Relaxed structures from a DFT study of these cases:
- MoCl5 adsorbed on a full inhibitor layer of bis(dimethylamino)dimethylsilane (bound by SiMe2(NMe2)2 + H* → SiC4H12N* + C2H7N; 1.7 per nm²) on amorphous HfO2 with 6.7 OH per nm²
- the reaction O-H* + MoCl5 → O-MoCl4* + HCl at a full inhibitor layer of bis(dimethylamino)dimethylsilane (bound by SiMe2(NMe2)2 + H* → SiC4H12N* + C2H7N; 1.7 per nm²) on amorphous HfO2 with 6.7 OH per nm²
- the reaction MoCl5 → MoCl4* + Cl* at a full inhibitor layer of bis(dimethylamino)dimethylsilane (bound by SiMe2(NMe2)2 + H* → SiC4H12N* + C2H7N; 1.7 per nm²) on amorphous HfO2 with 6.7 OH per nm²
- the reaction O-[C4H12NSi]* + MoCl5 → O-MoCl4* + [C4H12NSi]Cl at a full inhibitor layer of bis(dimethylamino)dimethylsilane (bound by SiMe2(NMe2)2 + H* → SiC4H12N* + C2H7N; 1.7 per nm²) on amorphous HfO2 with 6.7 OH per nm²
- MoCl5 adsorbed on a full inhibitor layer of bis(dimethylamino)dimethylsilane (bound by SiMe2(NMe2)2 + H* → SiC4H12N* + C2H7N; 1.7 per nm²), less one molecule per cell, on amorphous HfO2 with 6.7 OH per nm²
- the reaction MoCl5 → MoCl4* + Cl* at a full inhibitor layer of bis(dimethylamino)dimethylsilane (bound by SiMe2(NMe2)2 + H* → SiC4H12N* + C2H7N; 1.7 per nm²), less one molecule per cell, on amorphous HfO2 with 6.7 OH per nm²
- the reaction O-H* + MoCl5 → O-MoCl4* + HCl at a full inhibitor layer of bis(dimethylamino)dimethylsilane (bound by SiMe2(NMe2)2 + H* → SiC4H12N* + C2H7N; 1.7 per nm²), less one molecule per cell, on amorphous HfO2 with 6.7 OH per nm²
- the reaction O-[C4H12NSi]* + MoCl5 → O-MoCl4* + [C4H12NSi]Cl at a full inhibitor layer of bis(dimethylamino)dimethylsilane (bound by SiMe2(NMe2)2 + H* → SiC4H12N* + C2H7N; 1.7 per nm²), less one molecule per cell, on amorphous HfO2 with 6.7 OH per nm²

They can include metastable forms and reference structures, such as a clean host or a free molecule. Learned potentials proposed many of the starting structures, and made any amorphous part.

A slab (Cl4H13Hf28MoO63, net moment 1 μB), relaxed in r2SCAN+rVV10 with the first 49 atoms held:
109
Lattice="11.0452 0 0 -0.3012 10.8186 0 0 0 30" pbc="T T F"
H 3.936 6.808 6
O 4.147 7.473 6.655
H 0.503 1.544 7.021
H 2.618 3.776 7.005
O 1.034 0.885 7.479
O 1.971 3.436 7.627
H 6.892 8.544 7.691
O 1.544 9.102 7.87
O 9.528 8.735 8.066
Hf 3.057 7.979 8.209
H 4.377 10.627 8.22
O 2.018 6.307 8.3
O 4.565 9.685 8.312
O 6.901 8.257 8.61
Hf -0.088 9.996 8.559
O 10.165 4.413 8.75
Hf 2.333 1.742 8.914
O 4.261 1.958 8.916
Hf 1.026 4.792 8.981
H 6.879 6.044 8.958
O 9.872 0.572 9.287
O 6.962 5.309 9.578
O 7.571 2.533 9.751
Hf 8.725 8.243 9.782
O 1.72 0.124 9.932
Hf 5.617 9.168 10.042
O 1.548 3.061 10.13
Hf 8.717 4.309 10.109
O 3.958 7.954 10.117
Hf 5.618 2.347 10.356
O 9.403 6.454 10.389
O 10.53 9.066 10.431
O 5.564 0.263 10.567
Hf 8.797 1.012 10.78
O 7.66 9.826 10.836
O 0.983 5.385 10.872
O 5.046 4.194 10.951
O 6.887 7.56 10.973
O 9.74 2.813 11.216
Hf 6.206 5.764 11.69
O 1.466 8.172 11.661
Hf 0.733 10.249 11.7
Hf -0.152 6.857 11.828
Hf 0.517 3.438 11.92
O 7.726 4.499 11.956
O 4.279 2.079 12.061
O 6.846 1.814 12.203
Hf 3.387 7.977 12.179
O 5.192 9.052 12.168
O 9.951 0.155 12.265
O 0.973 1.471 12.336
O 4.173 6.111 12.326
Hf 5.153 0.302 12.637
O 10.301 5.036 12.597
O 2.8 10.171 12.55
Hf 7.386 8.703 12.741
Hf 4.024 4.008 12.769
O 9.411 8.088 12.787
O 2.09 3.836 13.157
O 6.74 6.889 13.469
O 6.682 10.457 13.497
Hf 7.477 3.122 13.619
O 5.77 4.249 13.624
O 0.456 9.899 13.73
O 0.398 6.87 13.915
Hf 10.783 1.054 13.988
O -0.08 3.148 14.232
O 3.03 8.103 14.242
O 8.857 1.721 14.257
O 4.409 0.199 14.525
Hf 10.225 5.155 14.581
Hf 10.164 8.592 14.748
O 8.279 4.703 14.797
O 7.959 8.769 14.818
Hf 2.257 10.083 14.761
H 5.824 4.896 14.914
O 3.216 5.168 14.957
Hf 7.917 0.126 15.146
O 1.571 1.217 15.067
O 6.562 1.862 15.103
Hf 1.841 3.299 15.156
O 3.906 2.859 15.323
Hf 7.426 6.714 15.376
Hf 1.94 6.802 15.375
O 9.636 10.517 15.39
O 9.463 6.84 15.616
O 0.765 5.052 15.8
O 5.886 5.338 15.847
O 1.01 8.597 15.86
Hf 4.952 1.292 16.13
Hf 4.178 4.597 16.676
O 3.143 10.633 16.699
O 6.24 10.68 16.696
O 6.637 7.753 16.898
H 6.166 9.748 16.99
O 3.062 6.41 17.127
O 2.348 3.592 17.23
H 2.645 10.53 17.515
O 5.044 2.804 17.594
H 6.088 7.356 17.581
H 1.692 4.144 17.671
H 3.183 6.944 17.932
H 5.32 2.841 18.523
O 5.088 5.344 18.529
Cl 4.038 7.861 19.77
Mo 4.747 5.614 20.194
Cl 5.365 3.441 20.841
Cl 2.613 5.149 20.818
Cl 6.385 6.454 21.51
